Relaxed surfaces of Ga14Ti16Al4Li4Rb (P4/mmm)

Miller indices refer to the conventional cell with roughly a = 4.0 Å, c = 42.3 Å. A slab's termination, or an adsorbate's site, needn't be the most stable one. Unless it was free, the lattice is the bulk crystal's, which may come from another functional.

A (113) slab (16 Al, 56 Ga, 16 Li, 4 Rb and 64 Ti atoms), relaxed in r2SCAN+rVV10 with the first 60 atoms held:
156
Lattice="5.6002 0 0 2.8001 43.0587 0 0 0 26.7709" pbc="T T F"
Ti 4.2 39.766 11.346
Ti 7 39.766 11.346
Al 2.8 33.649 11.557
Al 5.6 33.649 11.557
Ti 1.4 12.782 11.689
Ti 4.2 12.782 11.689
Rb 2.8 20.164 11.729
Ti 4.2 27.545 11.77
Ti 7 27.545 11.77
Al 2.8 6.679 11.902
Al 5.6 6.678 11.902
Ti 1.4 0.561 12.113
Ti 4.2 0.561 12.113
Ga 2.8 37.572 12.337
Ga 5.6 37.572 12.337
Li 1.4 16.466 12.421
Li 4.2 16.466 12.421
Ti 4.2 31.374 12.532
Ti 7 31.374 12.532
Ga 2.8 10.594 12.681
Ga 5.6 10.595 12.681
Ga 2.8 25.348 12.761
Ga 5.6 25.358 12.763
Ti 1.4 4.403 12.877
Ti 4.2 4.403 12.877
Ga 2.8 41.42 13.103
Ga 5.6 41.42 13.103
Ti 4.2 35.378 13.328
Ti 7 35.378 13.328
Ga 2.8 14.423 13.443
Ga 5.6 14.433 13.444
Ga 2.8 29.186 13.524
Ga 5.6 29.187 13.524
Ti 1.4 8.407 13.673
Ti 4.2 8.407 13.673
Li 4.2 23.315 13.784
Li 7 23.315 13.784
Ga 2.8 2.209 13.868
Ga 5.6 2.209 13.868
Ti 4.2 39.22 14.093
Ti 7 39.22 14.093
Al 2.8 33.103 14.303
Al 5.6 33.102 14.303
Ti 1.4 12.236 14.435
Ti 4.2 12.236 14.435
Rb 5.6 19.617 14.476
Ti 4.2 26.999 14.517
Ti 7 26.999 14.517
Al 2.8 6.132 14.648
Al 5.6 6.132 14.648
Ti 1.4 0.015 14.859
Ti 4.2 0.015 14.859
Ga 2.8 37.025 15.083
Ga 5.6 37.025 15.083
Li 1.4 15.919 15.168
Li 4.2 15.919 15.168
Ti 4.2 30.828 15.278
Ti 7 30.828 15.278
Ga 2.8 10.049 15.427
Ga 5.6 10.048 15.427
Rb 5.6 17.845 5.999
Ga 2.8 15.19 7.811
Ga 5.6 15.112 7.877
Li 4.2 25.382 7.961
Li 7.001 25.382 7.961
Ga 2.8 30.298 8.104
Ga 5.6 30.298 8.105
Ti 1.4 9.448 8.38
Ti 4.2 9.448 8.38
Ga 2.8 3.211 8.471
Ga 5.6 3.212 8.471
Ti 4.2 40.251 8.783
Ti 7 40.251 8.783
Al 2.8 34.177 8.887
Al 5.6 34.177 8.887
Ti 1.412 13.217 8.991
Ti 4.188 13.217 8.991
Al 2.8 7.185 9.117
Al 5.6 7.185 9.118
Ti 4.2 28.232 9.051
Ti 7 28.232 9.051
Ti 1.4 1.129 9.42
Ti 4.2 1.129 9.42
Li 1.401 16.85 9.508
Li 4.199 16.85 9.508
Ga 2.8 38.063 9.516
Ga 5.6 38.063 9.516
Ti 4.2 31.958 9.768
Ti 7 31.958 9.768
Ga 2.8 11.107 9.947
Ga 5.6 11.112 9.941
Ga 2.8 26.037 9.958
Ga 5.6 26.041 9.956
Ti 1.4 4.924 10.1
Ti 4.2 4.924 10.1
Ga 2.8 41.988 10.298
Ga 5.6 41.988 10.298
Ti 4.2 35.908 10.529
Ti 7 35.908 10.529
Ga 2.8 14.949 10.655
Ga 5.6 14.939 10.664
Ga 2.8 29.769 10.805
Ga 5.6 29.769 10.805
Li 4.208 23.983 10.927
Li 6.992 23.983 10.927
Ti 1.4 8.93 10.967
Ti 4.2 8.93 10.967
Ga 2.8 2.754 11.142
Ga 5.6 2.754 11.142
Ga 2.8 24.835 15.531
Ga 5.6 24.825 15.538
Ti 1.4 3.854 15.593
Ti 4.2 3.854 15.593
Ga 2.8 40.866 15.831
Ga 5.6 40.866 15.831
Ti 4.2 34.829 16.036
Ti 7 34.829 16.036
Ga 2.8 13.821 16.186
Ga 5.6 13.823 16.186
Ga 2.8 28.658 16.309
Ga 5.6 28.662 16.304
Ti 1.4 7.865 16.45
Ti 4.2 7.865 16.45
Ga 2.8 1.636 16.656
Ga 5.6 1.636 16.656
Li 4.202 22.911 16.669
Li 6.998 22.911 16.669
Ti 4.2 38.682 16.895
Ti 7 38.682 16.895
Al 2.8 32.562 17.03
Al 5.6 32.562 17.029
Ti 1.4 11.639 17.144
Ti 4.2 11.639 17.144
Ti 4.212 26.534 17.223
Ti 6.989 26.534 17.223
Al 2.8 5.603 17.433
Al 5.6 5.603 17.434
Ti 4.2 42.5 17.544
Ti 7 42.5 17.544
Ti 4.2 30.336 17.888
Ti 7.001 30.336 17.888
Ga 2.8 36.524 17.878
Ga 5.6 36.524 17.877
Ga 2.8 9.544 18.091
Ga 5.6 9.544 18.091
Ti 1.4 3.343 18.18
Ti 4.2 3.343 18.18
Li 1.4 14.509 18.176
Li 4.2 14.509 18.176
Ga 2.8 24.625 18.315
Ga 5.6 24.547 18.375
Ga 2.8 40.429 18.501
Ga 5.6 40.429 18.501
Ti 4.2 34.345 18.624
Ti 7 34.345 18.624
Rb 2.8 21.812 20.102

A (112) slab (16 Al, 56 Ga, 16 Li, 4 Rb and 64 Ti atoms), relaxed in r2SCAN+rVV10 with the first 56 atoms held:
156
Lattice="5.6002 0 0 0 42.601 0 0 0 26.915" pbc="T T F"
Ti 1.4 8.957 11.689
Ti 4.2 8.957 11.689
Rb 0 20.196 11.767
Ti 1.4 31.435 11.845
Ti 4.2 31.435 11.845
Ga 0 41.497 11.767
Ga 2.8 41.497 11.767
Ti 1.4 12.827 12.202
Ti 4.2 12.827 12.202
Ga 0 2.785 12.283
Ga 2.8 2.785 12.283
Ti 1.4 35.482 12.382
Ti 4.2 35.482 12.382
Ga 0 25.437 12.462
Ga 2.8 25.446 12.464
Li 1.4 16.551 12.696
Li 4.2 16.551 12.696
Al 0 6.75 12.809
Al 2.8 6.75 12.809
Ti 1.4 39.365 12.897
Ti 4.2 39.365 12.897
Ga 0 29.315 12.977
Ga 2.8 29.316 12.977
Ga 0 10.708 13.334
Ga 2.8 10.709 13.334
Ti 1.4 0.659 13.413
Ti 4.2 0.659 13.413
Al 0 33.274 13.502
Al 2.8 33.274 13.502
Li 1.4 23.474 13.614
Li 4.2 23.474 13.614
Ga 0 14.578 13.847
Ga 2.8 14.588 13.848
Ti 1.4 4.542 13.928
Ti 4.2 4.542 13.928
Ga 0 37.239 14.027
Ga 2.8 37.239 14.027
Ti 1.4 27.197 14.108
Ti 4.2 27.197 14.108
Ti 1.4 8.589 14.465
Ti 4.2 8.589 14.465
Rb 2.8 19.828 14.543
Ga 0 41.129 14.543
Ga 2.8 41.129 14.543
Ti 1.4 31.067 14.621
Ti 4.2 31.067 14.621
Ti 1.4 12.459 14.978
Ti 4.2 12.459 14.978
Ga 0 2.417 15.059
Ga 2.8 2.417 15.059
Ga 0 25.078 15.239
Ga 2.8 25.069 15.238
Ti 1.4 35.114 15.158
Ti 4.2 35.114 15.158
Li 1.4 16.182 15.472
Li 4.2 16.182 15.472
Rb 2.8 17.692 6.317
Li 1.4 25.096 7.733
Li 4.2 25.096 7.733
Al 0 33.963 8.026
Al 2.8 33.963 8.026
Ga 0 15.024 8.191
Ga 2.8 14.95 8.248
Ti 1.4 5.236 8.579
Ti 4.2 5.236 8.579
Ga 0 37.948 8.554
Ga 2.8 37.948 8.554
Ti 1.401 28.015 8.701
Ti 4.2 28.015 8.701
Ti 1.4 9.282 9.053
Ti 4.2 9.282 9.053
Ti 1.4 31.859 9.12
Ti 4.2 31.859 9.12
Ga 0 41.836 9.088
Ga 2.8 41.836 9.088
Ga 0 3.117 9.472
Ga 2.8 3.117 9.472
Ti 1.389 13.115 9.469
Ti 4.211 13.115 9.469
Ti 1.4 35.87 9.566
Ti 4.2 35.87 9.566
Ga 0 25.917 9.683
Ga 2.8 25.92 9.681
Li 1.398 16.764 9.789
Li 4.202 16.764 9.789
Al 0 7.118 10.053
Al 2.8 7.118 10.053
Ti 1.4 39.724 10.074
Ti 4.2 39.724 10.074
Ga 0 29.748 10.158
Ga 2.8 29.747 10.158
Ga 0 11.053 10.526
Ga 2.8 11.057 10.521
Ti 1.4 1.003 10.574
Ti 4.2 1.003 10.574
Li 1.409 23.916 10.732
Li 4.191 23.916 10.732
Al 0 33.659 10.728
Al 2.8 33.659 10.728
Ga 0 14.929 11.039
Ga 2.8 14.919 11.045
Ti 1.4 4.926 11.196
Ti 4.2 4.926 11.196
Ga 0 37.608 11.252
Ga 2.8 37.608 11.252
Ti 1.399 27.601 11.363
Ti 4.201 27.601 11.363
Al 0 6.374 15.601
Al 2.8 6.374 15.601
Ti 1.4 38.988 15.635
Ti 4.2 38.988 15.635
Ga 0 28.97 15.726
Ga 2.8 28.973 15.724
Ti 1.4 0.288 16.133
Ti 4.2 0.288 16.133
Ga 0 10.312 16.087
Ga 2.8 10.312 16.087
Al 0 32.902 16.295
Al 2.8 32.902 16.295
Li 1.401 23.194 16.495
Li 4.199 23.194 16.495
Ga 0 14.141 16.633
Ga 2.8 14.143 16.633
Ti 1.4 4.186 16.759
Ti 4.2 4.186 16.759
Ga 0 36.866 16.848
Ga 2.8 36.866 16.848
Ti 1.411 26.924 16.902
Ti 4.189 26.924 16.902
Ti 1.4 8.198 17.273
Ti 4.2 8.198 17.273
Ga 0 40.754 17.301
Ga 2.8 40.754 17.301
Ti 1.4 30.678 17.364
Ti 4.2 30.678 17.364
Ti 1.4 12.002 17.71
Ti 4.2 12.002 17.71
Ti 1.4 34.757 17.796
Ti 4.2 34.757 17.796
Ga 0 2.088 17.885
Ga 2.8 2.088 17.885
Ga 0 24.988 17.99
Ga 2.8 24.9 18.054
Al 0 6.028 18.289
Al 2.8 6.027 18.289
Ti 1.4 38.679 18.283
Ti 4.2 38.679 18.283
Ga 0 28.701 18.448
Ga 2.8 28.7 18.454
Li 1.4 14.923 18.588
Li 4.2 14.923 18.588
Ti 1.4 42.548 18.742
Ti 4.2 42.548 18.742
Ga 0 9.995 18.8
Ga 2.8 9.995 18.8
Rb 0 22.312 19.978

A (116) slab (16 Al, 56 Ga, 16 Li, 4 Rb and 64 Ti atoms), relaxed in r2SCAN+rVV10 with the first 59 atoms held:
156
Lattice="5.6002 0 0 0 45.4504 0 0 0 26.0594" pbc="T T F"
Ti 1.4 28.43 11.098
Ti 4.2 28.43 11.098
Al 0 2.187 11.206
Al 2.8 2.187 11.206
Ga 0 10.568 11.527
Ga 2.8 10.559 11.523
Ti 1.4 36.897 11.454
Ti 4.2 36.897 11.454
Ga 0 26.097 11.677
Ga 2.8 26.098 11.678
Ti 1.4 45.223 11.752
Ti 4.2 45.223 11.752
Ga 0 34.56 12.03
Ga 2.8 34.559 12.03
Ti 1.4 8.228 12.102
Ti 4.2 8.228 12.102
Ti 1.4 23.767 12.257
Ti 4.2 23.767 12.257
Ga 0 42.886 12.329
Ga 2.8 42.886 12.329
Ti 1.4 32.223 12.607
Ti 4.2 32.223 12.607
Ga 0 5.897 12.682
Ga 2.8 5.898 12.682
Ga 0 21.436 12.837
Ga 2.8 21.427 12.833
Ti 1.4 40.548 12.906
Ti 4.2 40.548 12.906
Al 0 29.808 13.154
Al 2.8 29.808 13.154
Ti 1.4 3.566 13.261
Ti 4.2 3.566 13.261
Li 1.4 11.718 13.491
Li 4.2 11.718 13.491
Rb 0 15.48 13.481
Li 1.4 19.242 13.471
Li 4.2 19.242 13.471
Ga 0 38.205 13.481
Ga 2.8 38.205 13.481
Ti 1.4 27.394 13.7
Ti 4.2 27.394 13.7
Al 0 1.152 13.808
Al 2.8 1.152 13.808
Ga 0 9.524 14.125
Ga 2.8 9.533 14.128
Ti 1.4 35.862 14.055
Ti 4.2 35.862 14.055
Ga 0 25.063 14.28
Ga 2.8 25.062 14.279
Ti 1.4 44.188 14.354
Ti 4.2 44.188 14.354
Ga 0 33.524 14.632
Ga 2.8 33.524 14.632
Ti 1.4 7.193 14.704
Ti 4.2 7.193 14.704
Ti 1.4 22.732 14.859
Ti 4.2 22.732 14.859
Ga 0 41.851 14.931
Ga 2.8 41.851 14.931
Rb 0 18.279 6.968
Li 1.393 13.411 8.029
Li 4.208 13.411 8.029
Al 0 31.795 8.016
Al 2.8 31.795 8.016
Li 1.407 22.076 8.13
Li 4.193 22.076 8.13
Ti 1.4 5.518 8.239
Ti 4.2 5.518 8.239
Ga 0 40.145 8.351
Ga 2.8 40.145 8.351
Al 0 3.141 8.571
Al 2.8 3.141 8.571
Ti 1.4 29.484 8.594
Ti 4.2 29.484 8.594
Ga 0 11.289 8.758
Ga 2.8 11.302 8.768
Ga 0 27.119 8.947
Ga 2.8 27.119 8.947
Ti 1.4 37.938 8.954
Ti 4.2 37.938 8.954
Ti 1.4 0.779 9.239
Ti 4.2 0.779 9.239
Ga 0 35.569 9.312
Ga 2.8 35.569 9.312
Ti 1.4 9.188 9.571
Ti 4.2 9.188 9.571
Ga 0 43.884 9.628
Ga 2.8 43.884 9.628
Ti 1.4 24.89 9.673
Ti 4.2 24.89 9.673
Ti 1.4 33.268 9.953
Ti 4.2 33.268 9.953
Ga 0 6.906 10.054
Ga 2.8 6.905 10.053
Rb 2.8 16.652 10.238
Ga 0 22.618 10.184
Ga 2.8 22.618 10.193
Ti 1.4 41.581 10.242
Ti 4.2 41.581 10.242
Al 0 30.858 10.566
Al 2.8 30.858 10.565
Ti 1.4 4.573 10.689
Ti 4.2 4.573 10.689
Li 1.4 12.67 10.728
Li 4.2 12.67 10.728
Li 1.391 20.395 10.774
Li 4.21 20.395 10.774
Ga 0 39.247 10.908
Ga 2.8 39.247 10.908
Ga 0 4.841 15.25
Ga 2.8 4.841 15.25
Ti 1.4 31.202 15.178
Ti 4.2 31.202 15.178
Ga 0 20.424 15.467
Ga 2.8 20.436 15.463
Ti 1.4 39.522 15.474
Ti 4.2 39.522 15.474
Al 0 28.785 15.756
Al 2.8 28.786 15.756
Ti 1.4 2.518 15.895
Ti 4.2 2.518 15.895
Li 1.399 10.545 16.137
Li 4.201 10.545 16.137
Ga 0 37.143 16.129
Ga 2.8 37.143 16.129
Li 1.398 18.352 16.28
Li 4.202 18.352 16.28
Ti 1.4 26.385 16.265
Ti 4.2 26.385 16.265
Al 0 0.123 16.491
Al 2.8 0.123 16.491
Ti 1.4 34.819 16.611
Ti 4.2 34.819 16.611
Ga 0 8.37 16.812
Ga 2.8 8.37 16.811
Ti 1.4 43.12 16.883
Ti 4.2 43.12 16.883
Ga 0 24.174 16.967
Ga 2.8 24.17 16.962
Ti 1.4 6.083 17.233
Ti 4.2 6.083 17.233
Ga 0 32.578 17.299
Ga 2.8 32.578 17.298
Ti 1.389 21.86 17.38
Ti 4.211 21.86 17.38
Ti 1.4 30.272 17.627
Ti 4.2 30.272 17.627
Ga 0 40.89 17.608
Ga 2.8 40.89 17.608
Ga 0 3.874 17.82
Ga 2.8 3.874 17.82
Ti 1.4 38.597 17.916
Ti 4.2 38.597 17.916
Ga 0 19.709 18.229
Ga 2.8 19.786 18.175
Rb 2.8 16.757 19.586

A (116) slab (16 Al, 56 Ga, 16 Li, 4 Rb and 64 Ti atoms), relaxed in r2SCAN+rVV10 with the first 62 atoms held:
156
Lattice="5.6002 0 0 0 45.4504 0 0 0 26.1523" pbc="T T F"
Ga 0 22.462 11.128
Ga 2.8 22.471 11.131
Ti 1.4 41.583 11.201
Ti 4.2 41.583 11.201
Al 0 30.843 11.448
Al 2.8 30.843 11.448
Ti 1.4 4.601 11.556
Ti 4.2 4.601 11.556
Li 1.4 12.753 11.785
Li 4.2 12.753 11.785
Rb 2.8 16.515 11.775
Li 1.4 20.277 11.765
Li 4.2 20.277 11.765
Ga 0 39.24 11.775
Ga 2.8 39.24 11.775
Ti 1.4 28.43 11.995
Ti 4.2 28.43 11.995
Al 0 2.187 12.102
Al 2.8 2.187 12.102
Ga 0 10.568 12.423
Ga 2.8 10.559 12.419
Ti 1.4 36.897 12.35
Ti 4.2 36.897 12.35
Ga 0 26.097 12.574
Ga 2.8 26.098 12.574
Ti 1.4 45.223 12.648
Ti 4.2 45.223 12.648
Ga 0 34.56 12.927
Ga 2.8 34.559 12.927
Ti 1.4 8.228 12.999
Ti 4.2 8.228 12.999
Ti 1.4 23.767 13.154
Ti 4.2 23.767 13.154
Ga 0 42.886 13.226
Ga 2.8 42.886 13.226
Ti 1.4 32.223 13.504
Ti 4.2 32.223 13.504
Ga 0 5.897 13.578
Ga 2.8 5.898 13.579
Ga 0 21.436 13.733
Ga 2.8 21.427 13.729
Ti 1.4 40.548 13.802
Ti 4.2 40.548 13.802
Al 2.8 29.808 14.05
Al 0 29.808 14.05
Ti 1.4 3.566 14.157
Ti 4.2 3.566 14.157
Li 1.4 11.718 14.387
Li 4.2 11.718 14.387
Rb 0 15.48 14.377
Li 1.4 19.242 14.367
Li 4.2 19.242 14.367
Ga 0 38.205 14.377
Ga 2.8 38.205 14.377
Ti 1.4 27.394 14.597
Ti 4.2 27.394 14.597
Al 0 1.152 14.704
Al 2.8 1.152 14.704
Ga 0 9.524 15.021
Ga 2.8 9.533 15.025
Ti 1.4 35.862 14.952
Ti 4.2 35.862 14.952
Ti 1.4 25.82 8.124
Ti 4.201 25.82 8.124
Ga 0 44.816 8.098
Ga 2.8 44.817 8.098
Rb 0 17.688 8.165
Ga 0 7.859 8.447
Ga 2.8 7.857 8.448
Ga 0 23.603 8.523
Ga 2.8 23.609 8.526
Ti 1.4 34.218 8.476
Ti 4.2 34.218 8.476
Ti 1.4 42.602 8.694
Ti 4.2 42.602 8.694
Al 0 31.842 8.814
Al 2.8 31.842 8.814
Ti 1.4 5.666 9.045
Ti 4.2 5.666 9.045
Li 1.395 13.583 9.114
Li 4.205 13.583 9.114
Li 1.409 21.425 9.139
Li 4.191 21.425 9.139
Ga 0 40.203 9.069
Ga 2.8 40.203 9.069
Al 0 3.192 9.431
Al 2.8 3.192 9.431
Ti 1.4 29.485 9.438
Ti 4.2 29.485 9.438
Ga 0 11.422 9.742
Ga 2.8 11.44 9.764
Ti 1.4 37.959 9.781
Ti 4.2 37.959 9.781
Ga 0 27.199 9.945
Ga 2.8 27.198 9.945
Ti 1.4 0.78 9.999
Ti 4.2 0.78 9.999
Ga 0 35.639 10.278
Ga 2.8 35.639 10.278
Ti 1.401 9.217 10.376
Ti 4.199 9.217 10.376
Ti 1.399 24.85 10.606
Ti 4.201 24.85 10.606
Ga 0 43.914 10.651
Ga 2.8 43.914 10.651
Ti 1.4 33.255 10.925
Ti 4.2 33.255 10.925
Ga 0 6.917 11.013
Ga 2.8 6.916 11.013
Ga 0 25.079 15.139
Ga 2.8 25.078 15.139
Ti 1.4 44.19 15.227
Ti 4.2 44.19 15.227
Ti 1.401 7.145 15.546
Ti 4.199 7.145 15.546
Ga 0 33.531 15.501
Ga 2.8 33.531 15.501
Ti 1.399 22.778 15.776
Ti 4.201 22.778 15.776
Ga 0 41.806 15.874
Ga 2.8 41.806 15.874
Ga 0 4.797 16.207
Ga 2.8 4.797 16.207
Ti 1.4 31.215 16.154
Ti 4.2 31.215 16.154
Ga 0 20.555 16.388
Ga 2.8 20.573 16.411
Ti 1.4 39.486 16.371
Ti 4.2 39.486 16.371
Ti 1.4 2.51 16.715
Ti 4.2 2.51 16.715
Al 0 28.804 16.721
Al 2.8 28.804 16.721
Li 1.391 10.57 17.013
Li 4.209 10.57 17.013
Li 1.405 18.412 17.039
Li 4.196 18.412 17.039
Ti 1.4 26.329 17.108
Ti 4.2 26.329 17.108
Ga 0 37.242 17.083
Ga 2.8 37.242 17.083
Al 0 0.153 17.338
Al 2.8 0.153 17.338
Ti 1.4 34.843 17.458
Ti 4.2 34.843 17.458
Ga 0 8.386 17.626
Ga 2.8 8.392 17.63
Ga 0 24.138 17.704
Ga 2.8 24.136 17.705
Ti 1.4 43.228 17.676
Ti 4.2 43.228 17.676
Ti 1.4 6.175 18.028
Ti 4.2 6.175 18.028
Rb 2.8 14.307 17.988
Ga 0 32.629 18.055
Ga 2.8 32.629 18.055
